Relaxed crystal structures

YPtIn (Pnma), relaxed in r2SCAN:
{"group": "Pnma", "cell": {"a": 7.028, "b": 4.519, "c": 8.235}, "sites": [["Y", "4c", 0.0291, 0.25, 0.1813], ["Pt", "4c", 0.2513, 0.25, 0.8849], ["In", "4c", 0.1505, 0.25, 0.5637]]}

LaPtIn (Pnma), relaxed in r2SCAN:
{"group": "Pnma", "cell": {"a": 7.36, "b": 4.629, "c": 8.433}, "sites": [["La", "4c", 0.0378, 0.25, 0.1809], ["Pt", "4c", 0.2582, 0.25, 0.8839], ["In", "4c", 0.1426, 0.25, 0.5643]]}

LuPtIn (Pnma), relaxed in r2SCAN:
{"group": "Pnma", "cell": {"a": 6.871, "b": 4.422, "c": 8.276}, "sites": [["Lu", "4c", 0.0332, 0.25, 0.177], ["Pt", "4c", 0.2428, 0.25, 0.8783], ["In", "4c", 0.1473, 0.25, 0.5601]]}

GdPtIn (Pnma), relaxed in r2SCAN:
{"group": "Pnma", "cell": {"a": 7.112, "b": 4.503, "c": 8.301}, "sites": [["Gd", "4c", 0.033, 0.25, 0.1788], ["Pt", "4c", 0.2509, 0.25, 0.882], ["In", "4c", 0.1448, 0.25, 0.5628]]}

YbPtIn (Pnma), relaxed in r2SCAN:
{"group": "Pnma", "cell": {"a": 7.126, "b": 4.352, "c": 8.418}, "sites": [["Yb", "4c", 0.0345, 0.25, 0.1777], ["Pt", "4c", 0.2576, 0.25, 0.8751], ["In", "4c", 0.1474, 0.25, 0.563]]}
